Relaxed surfaces of CoPd5Te4 (C2)

Miller indices refer to the conventional cell with roughly a = 11.2 Å, b = 6.6 Å, c = 6.5 Å, beta = 123.6°. A slab's termination, or an adsorbate's site, needn't be the most stable one. Unless it was free, the lattice is the bulk crystal's, which may come from another functional.

A (100) slab (2 Co, 10 Pd and 8 Te atoms), relaxed in RPBE:
20
Lattice="6.635 0 0 0 6.7843 0 0 0 21.6017" pbc="T T F"
Te 1.771 0.103 7.067
Te 4.881 3.273 7.078
Pd 0.814 2.533 7.323
Pd 4.166 5.837 7.321
Pd 0.063 5.143 8.345
Co 3.324 1.658 8.357
Te 4.989 0.186 9.57
Pd 5.732 2.753 9.612
Te 1.857 3.346 9.596
Pd 2.445 6.044 9.63
Pd 0.765 2.652 11.972
Te 4.857 3.578 12.032
Pd 4.114 6.146 11.989
Te 1.353 6.738 12.006
Co 6.522 5.05 13.245
Pd 3.148 1.751 13.257
Pd 5.68 2.445 14.28
Pd 2.397 5.925 14.279
Te 1.439 3.495 14.534
Te 4.965 6.665 14.524

A (100) slab with H added as an adsorbate (2 Co, 1 H, 10 Pd and 8 Te atoms), relaxed in RPBE with the first 10 atoms held:
21
Lattice="6.635 0 0 0 6.7843 0 0 0 21.6017" pbc="T T F"
Te 1.771 0.103 5.817
Te 4.881 3.273 5.828
Pd 0.814 2.533 6.073
Pd 4.166 5.837 6.071
Co 3.324 1.658 7.107
Pd 0.063 5.143 7.095
Te 4.989 0.186 8.32
Te 1.857 3.346 8.346
Pd 5.732 2.753 8.362
Pd 2.445 6.044 8.38
Pd 0.729 2.671 10.73
Te 1.338 6.752 10.714
Te 4.841 3.576 10.786
Pd 4.09 6.118 10.752
Pd 3.113 1.704 11.97
Co 6.512 5.111 12.111
Pd 5.611 2.481 13.059
Pd 2.289 5.894 13.064
Te 1.439 3.368 13.281
Te 4.819 6.706 13.304
H 0.542 5.841 13.373

A (100) slab with H added as an adsorbate (2 Co, 1 H, 10 Pd and 8 Te atoms), relaxed in RPBE with the first 10 atoms held:
21
Lattice="6.635 0 0 0 6.7843 0 0 0 21.6017" pbc="T T F"
Te 1.771 0.103 5.817
Te 4.881 3.273 5.828
Pd 0.814 2.533 6.073
Pd 4.166 5.837 6.071
Co 3.324 1.658 7.107
Pd 0.063 5.143 7.095
Te 4.989 0.186 8.32
Te 1.857 3.346 8.346
Pd 5.732 2.753 8.362
Pd 2.445 6.044 8.38
Pd 0.729 2.635 10.742
Te 4.829 3.597 10.732
Pd 4.087 6.168 10.757
Te 1.347 6.735 10.752
Co 6.493 5.024 11.967
Pd 3.041 1.759 12.145
Pd 5.581 2.381 13.008
Pd 2.365 5.864 13.029
Te 4.955 6.536 13.312
Te 1.312 3.484 13.362
H 3.937 2.458 13.453

A (100) slab with H added as an adsorbate (2 Co, 1 H, 10 Pd and 8 Te atoms), relaxed in RPBE with the first 10 atoms held:
21
Lattice="6.635 0 0 0 6.7843 0 0 0 21.6017" pbc="T T F"
Te 1.771 0.103 5.817
Te 4.881 3.273 5.828
Pd 0.814 2.533 6.073
Pd 4.166 5.837 6.071
Co 3.324 1.658 7.107
Pd 0.063 5.143 7.095
Te 4.989 0.186 8.32
Te 1.857 3.346 8.346
Pd 5.732 2.753 8.362
Pd 2.445 6.044 8.38
Pd 0.743 2.611 10.735
Pd 4.119 6.108 10.736
Te 4.855 3.54 10.789
Te 1.373 6.689 10.776
Pd 3.126 1.697 12.005
Co 6.538 5.01 12.012
Pd 5.599 2.498 13.09
Pd 2.509 5.814 13.166
Te 5.012 6.68 13.23
Te 1.422 3.413 13.297
H 2.91 5.434 14.65
